Relaxed surfaces of LiAlH4 (P21/c)

Miller indices refer to the conventional cell with roughly a = 5.1 Å, b = 4.3 Å, c = 5.0 Å, beta = 112.9°. A slab's termination, or an adsorbate's site, needn't be the most stable one. Unless it was free, the lattice is the bulk crystal's, which may come from another functional.

A (11-1) slab (8 Al, 32 H and 8 Li atoms), relaxed in r2SCAN:
48
Lattice="5.6269 0 0 -2.7418 6.0037 0 0 0 25.5428" pbc="T T F"
H 1.553 2.685 7.024
H 4.025 3.095 7.164
H -0.305 1.026 7.923
H 0.228 5.012 7.856
Li 0.002 2.986 7.984
Li 1.351 0.096 8.247
Al 2.73 2.969 8.164
H 2.661 4.764 8.204
Al 1.44 5.967 8.427
H 2.953 1.215 8.497
H 1.526 3.005 9.371
H 4.059 3.093 9.487
H 1.505 5.869 10.084
H 1.149 0.056 10.153
H -0.205 1.763 11.17
Li 1.358 3.019 11.219
Al 4.175 3.021 11.186
H -0.199 4.123 11.25
Al 5.585 0.012 11.334
Li 2.719 0.039 11.359
H 2.919 1.932 11.351
H 2.93 4.266 11.369
H 1.557 5.969 12.374
H 1.185 0.132 12.533
H 4.299 2.905 13.01
H 1.185 3.072 13.169
H 2.564 1.105 14.192
Al -0.102 3.024 14.209
Li 2.765 2.997 14.184
H -0.189 4.774 14.173
Li 4.126 0.018 14.324
H 2.941 4.917 14.293
Al 1.309 0.016 14.357
H 0.062 1.273 14.372
H -1.292 2.98 15.389
H 1.236 3.171 15.459
H -1.317 5.947 16.056
H 3.957 0.031 16.172
H 2.53 1.821 17.045
Al 1.302 3.074 17.116
Li 4.132 2.94 17.295
H 0.081 4.276 17.339
Al 2.753 0.068 17.378
Li 5.482 0.05 17.559
H 0.162 2.011 17.619
H 2.514 4.028 17.687
H -1.283 5.945 18.379
H 3.93 0.352 18.518

A (010) slab (6 Al, 24 H and 6 Li atoms), relaxed in r2SCAN:
36
Lattice="5.0495 0 0 -1.9942 4.7252 0 0 0 26.5826" pbc="T T F"
H 1.811 3.419 6.91
H -0.07 1.652 7.069
Al 1.219 2.274 7.886
Li 2.846 4.677 7.918
H 1.773 0.826 8.438
H 2.909 2.985 8.912
H 0.412 3.029 9.149
H 4.121 0.892 9.425
Li 2.57 0.062 10.137
Al 3.996 2.435 10.08
H -0.94 3.922 10.833
H 2.693 1.797 11.057
H 0.173 1.84 11.276
H 1.554 3.914 11.487
Li 0.012 0.069 12.214
Al 1.513 2.427 12.233
H 1.534 0.934 12.972
H 2.878 3.042 13.176
H 0.353 3.042 13.406
H 4.059 0.934 13.61
Al -1.011 2.427 14.35
Li 2.537 0.069 14.368
H -0.971 3.914 15.095
H 2.698 1.84 15.306
H 0.169 1.797 15.526
H 1.585 3.922 15.75
Li 0.045 0.062 16.446
Al 1.471 2.435 16.502
H 1.596 0.892 17.158
H 2.937 3.029 17.433
H 0.385 2.985 17.671
H 4.298 0.826 18.144
Al 3.744 2.274 18.696
Li 0.322 4.677 18.665
H 2.455 1.652 19.513
H -0.714 3.419 19.673

A (10-1) slab (6 Al, 24 H and 6 Li atoms), relaxed in r2SCAN:
36
Lattice="4.2502 0 0 0 5.6269 0 0 0 26.2807" pbc="T T F"
H 3.933 1.732 6.808
H 3.287 4.18 7.062
Li 4.15 0.09 7.777
Al 4.074 2.962 7.862
H 0.952 4.006 8.462
H 0.873 1.57 8.745
H 2.855 0.201 9.144
H 3.039 2.718 9.16
Al 2.047 1.42 9.959
Li 2.108 4.262 9.959
H 1.192 0.16 10.809
H 1.416 2.716 10.802
H 3.305 1.312 11.232
H 3.509 4.442 11.25
Al 4.216 0.072 12.083
Li 4.225 2.881 12.074
H 0.699 1.323 12.904
H 0.888 4.447 12.913
H 2.824 3.077 13.377
H 3.013 5.579 13.367
Li 2.1 1.518 14.207
Al 2.091 4.328 14.198
H 1.18 3.088 15.049
H 1.384 5.585 15.031
H 3.541 1.683 15.479
H 3.317 4.239 15.472
Li 4.233 0.137 16.322
Al 4.172 2.979 16.322
H 0.914 1.681 17.121
H 0.73 4.198 17.137
H 2.998 2.829 17.535
H 3.077 0.393 17.819
Al 1.949 1.437 18.419
Li 2.025 4.309 18.504
H 1.162 0.22 19.219
H 1.808 2.668 19.472

A (110) slab (8 Al, 32 H and 8 Li atoms), relaxed in r2SCAN with the first 21 atoms held:
48
Lattice="5.0495 0 0 -1.9942 6.3554 0 0 0 26.0353" pbc="T T F"
Li 3.055 0.671 10.656
Al 2.058 3.849 10.656
H 0.707 2.76 10.953
H 3.231 2.608 11.122
H 4.583 0.824 11.787
Al -0.467 2.427 12.236
H 2.059 4.465 12.203
Li -1.464 5.605 12.236
H 2.058 0.39 12.269
H -0.466 4.031 12.685
H 0.885 2.247 13.35
H 3.41 2.095 13.519
Al 2.058 1.006 13.816
Li 1.061 4.184 13.816
H -1.288 6.273 14.113
H 1.237 6.121 14.282
H 2.588 4.337 14.947
H 2.059 1.622 15.363
Li 3.586 2.763 15.396
H 0.064 3.903 15.429
Al 2.589 5.94 15.396
H 4.505 0.793 6.269
H 2.311 1.858 7.23
Al 3.462 0.691 7.466
H 0.665 5.615 7.624
Li 2.968 3.58 7.681
H 3.245 5.379 7.953
H -0.355 3.609 8.528
H 4.065 1.065 8.943
Li 0.662 2.042 8.97
Al -0.512 5.237 8.997
H 2.076 3.212 9.151
H 1.571 0.49 9.483
H 0.911 5.079 10.1
H 3.464 4.891 10.365
H 4.544 1.198 15.84
H -1.131 5.717 16.534
H 1.432 5.639 16.707
Li 0.968 1.493 16.929
Al 0.185 4.446 16.998
H 3.778 3.312 17.231
H 1.303 3.247 17.417
H 2.21 1.236 18.227
H 0.051 5.03 18.536
Al 3.157 2.533 18.562
Li 1.463 6.207 18.57
H 4.468 1.524 18.866
H 2.744 3.528 19.722
